Relaxed structures from a DFT study of TiCl3 adsorbed on Si/Ti-terminated C54-TiSi2(131) (axes a < b < c)

They can include metastable forms and reference structures, such as a clean host or a free molecule. Learned potentials proposed many of the starting structures, and made any amorphous part.

A slab (Cl3Si48Ti25), relaxed in rev-vdW-DF2 with the first 36 atoms held:
76
Lattice="11.2998 0 0 -0.3276 9.7828 0 0 0 25" pbc="T T F"
Ti 2.534 0.134 6.02
Si -0.004 1.211 6
Si 8.731 2.317 6.04
Ti 6.192 3.394 6.02
Si 3.653 4.472 6
Si 1.088 5.578 6.04
Ti 9.849 6.655 6.02
Si 7.311 7.733 6
Si 4.746 8.839 6.04
Si 6.667 0.95 6.575
Si 4.103 2.057 6.615
Ti 1.564 3.134 6.596
Si 10.325 4.211 6.575
Si 7.76 5.317 6.615
Ti 5.221 6.395 6.596
Si 2.682 7.472 6.575
Si 0.117 8.578 6.615
Ti 8.879 9.656 6.596
Si 4.083 0.167 8.302
Si 1.518 1.274 8.342
Ti 10.279 2.351 8.322
Si 7.74 3.428 8.302
Si 5.175 4.535 8.342
Ti 2.636 5.612 8.322
Si 0.098 6.689 8.302
Si 8.832 7.796 8.342
Ti 6.294 8.873 8.322
Si 8.189 1.013 8.918
Ti 5.651 2.09 8.898
Si 3.112 3.168 8.878
Si 0.547 4.274 8.918
Ti 9.308 5.351 8.898
Si 6.769 6.428 8.878
Si 4.204 7.535 8.918
Ti 1.666 8.612 8.898
Si 10.427 9.69 8.878
Si 0.519 2.381 10.621
Si 4.178 5.641 10.617
Si 7.82 8.916 10.622
Si 5.592 0.26 10.686
Ti 3.058 1.33 10.661
Si 9.252 3.525 10.691
Ti 6.704 4.592 10.68
Si 1.624 6.764 10.66
Ti 10.357 7.857 10.7
Ti 9.731 1.038 11.215
Si 7.228 2.151 11.177
Ti 2.097 4.291 11.191
Si 10.886 5.412 11.2
Ti 5.74 7.56 11.184
Si 3.239 8.664 11.19
Si 4.61 3.257 11.28
Si 8.263 6.522 11.274
Si 0.646 9.772 11.305
Ti 7.12 0.285 12.888
Si 4.672 1.276 12.887
Ti 10.794 3.55 12.897
Si 8.339 4.575 12.924
Ti 3.157 6.782 12.868
Si 0.695 7.82 12.929
Si 1.997 2.478 12.993
Si 5.639 5.737 12.976
Si 9.299 9.008 13.034
Si 11.258 1.087 13.469
Si 8.695 2.153 13.478
Ti 6.206 3.265 13.453
Si 3.619 4.308 13.492
Si 1.159 5.333 13.503
Ti 9.877 6.575 13.535
Si 7.221 7.589 13.457
Si 4.775 8.593 13.506
Ti 2.208 9.756 13.571
Ti 10.95 8.994 15.257
Cl 10.166 6.834 15.888
Cl 1.874 9.458 15.931
Cl 10.034 0.429 16.644

A slab (Cl3Si48Ti25), relaxed in rev-vdW-DF2 with the first 36 atoms held:
76
Lattice="11.2998 0 0 -0.3276 9.7828 0 0 0 25" pbc="T T F"
Ti 2.534 0.134 6.02
Si -0.004 1.211 6
Si 8.731 2.317 6.04
Ti 6.192 3.394 6.02
Si 3.653 4.472 6
Si 1.088 5.578 6.04
Ti 9.849 6.655 6.02
Si 7.311 7.733 6
Si 4.746 8.839 6.04
Si 6.667 0.95 6.575
Si 4.103 2.057 6.615
Ti 1.564 3.134 6.596
Si 10.325 4.211 6.575
Si 7.76 5.317 6.615
Ti 5.221 6.395 6.596
Si 2.682 7.472 6.575
Si 0.117 8.578 6.615
Ti 8.879 9.656 6.596
Si 4.083 0.167 8.302
Si 1.518 1.274 8.342
Ti 10.279 2.351 8.322
Si 7.74 3.428 8.302
Si 5.175 4.535 8.342
Ti 2.636 5.612 8.322
Si 0.098 6.689 8.302
Si 8.832 7.796 8.342
Ti 6.294 8.873 8.322
Si 8.189 1.013 8.918
Ti 5.651 2.09 8.898
Si 3.112 3.168 8.878
Si 0.547 4.274 8.918
Ti 9.308 5.351 8.898
Si 6.769 6.428 8.878
Si 4.204 7.535 8.918
Ti 1.666 8.612 8.898
Si 10.427 9.69 8.878
Si 0.521 2.392 10.624
Si 4.181 5.662 10.606
Si 7.837 8.909 10.642
Si 5.613 0.24 10.686
Ti 3.053 1.337 10.676
Si 9.254 3.51 10.683
Ti 6.711 4.575 10.661
Si 1.601 6.786 10.683
Ti 10.376 7.853 10.665
Ti 9.746 1.036 11.182
Si 7.219 2.126 11.205
Ti 2.085 4.323 11.171
Si 10.884 5.409 11.169
Si 8.294 6.494 11.227
Si 3.227 8.676 11.192
Si 0.96 0.001 11.3
Si 4.612 3.293 11.263
Ti 5.749 7.558 11.292
Si 4.646 1.348 12.793
Si 1.947 2.501 12.945
Ti 10.787 3.55 12.873
Si 8.327 4.531 12.93
Ti 3.137 6.763 12.861
Si 0.705 7.819 12.925
Ti 7.145 0.252 13.005
Si 5.593 5.647 12.975
Si 9.351 8.991 12.952
Si 7.426 7.409 13.348
Ti 9.881 6.509 13.443
Si 4.659 8.636 13.444
Si 11.236 1.088 13.491
Si 8.779 2.118 13.458
Si 3.503 4.314 13.487
Si 1.097 5.373 13.517
Ti 2.546 0.055 13.55
Ti 6.19 3.23 13.564
Ti 5.11 0.71 15.133
Cl 6.91 9.67 15.611
Cl 2.883 0.476 15.919
Cl 5.796 2.916 15.896

A slab (Cl3Si48Ti25), relaxed in rev-vdW-DF2 with the first 36 atoms held:
76
Lattice="11.2998 0 0 -0.3276 9.7828 0 0 0 25" pbc="T T F"
Ti 2.534 0.134 6.02
Si -0.004 1.211 6
Si 8.731 2.317 6.04
Ti 6.192 3.394 6.02
Si 3.653 4.472 6
Si 1.088 5.578 6.04
Ti 9.849 6.655 6.02
Si 7.311 7.733 6
Si 4.746 8.839 6.04
Si 6.667 0.95 6.575
Si 4.103 2.057 6.615
Ti 1.564 3.134 6.596
Si 10.325 4.211 6.575
Si 7.76 5.317 6.615
Ti 5.221 6.395 6.596
Si 2.682 7.472 6.575
Si 0.117 8.578 6.615
Ti 8.879 9.656 6.596
Si 4.083 0.167 8.302
Si 1.518 1.274 8.342
Ti 10.279 2.351 8.322
Si 7.74 3.428 8.302
Si 5.175 4.535 8.342
Ti 2.636 5.612 8.322
Si 0.098 6.689 8.302
Si 8.832 7.796 8.342
Ti 6.294 8.873 8.322
Si 8.189 1.013 8.918
Ti 5.651 2.09 8.898
Si 3.112 3.168 8.878
Si 0.547 4.274 8.918
Ti 9.308 5.351 8.898
Si 6.769 6.428 8.878
Si 4.204 7.535 8.918
Ti 1.666 8.612 8.898
Si 10.427 9.69 8.878
Si 0.52 2.394 10.626
Si 4.184 5.658 10.619
Si 7.835 8.901 10.629
Si 5.605 0.244 10.673
Ti 3.046 1.337 10.675
Si 9.255 3.519 10.683
Ti 6.711 4.581 10.667
Si 1.607 6.789 10.689
Ti 10.365 7.853 10.674
Ti 9.745 1.039 11.176
Si 7.23 2.136 11.2
Ti 2.088 4.321 11.165
Si 10.884 5.411 11.178
Si 3.237 8.681 11.207
Si 0.955 0 11.299
Si 4.617 3.277 11.277
Si 8.271 6.51 11.284
Ti 5.743 7.561 11.268
Si 4.659 1.31 12.81
Ti 7.131 0.251 12.898
Si 1.949 2.506 12.943
Ti 10.778 3.543 12.881
Si 8.328 4.507 12.92
Ti 3.151 6.786 12.881
Si 0.696 7.815 12.928
Si 5.628 5.66 12.986
Si 9.295 9.007 12.97
Si 7.362 7.51 13.44
Ti 2.55 0.048 13.548
Si 11.242 1.062 13.483
Si 8.784 2.046 13.504
Si 3.519 4.319 13.477
Si 1.102 5.366 13.514
Ti 9.867 6.513 13.453
Si 4.753 8.624 13.509
Ti 6.199 3.203 13.557
Ti 5.096 0.691 15.268
Cl 2.822 0.533 15.879
Cl 5.832 2.884 15.892
Cl 5.958 9.285 16.733
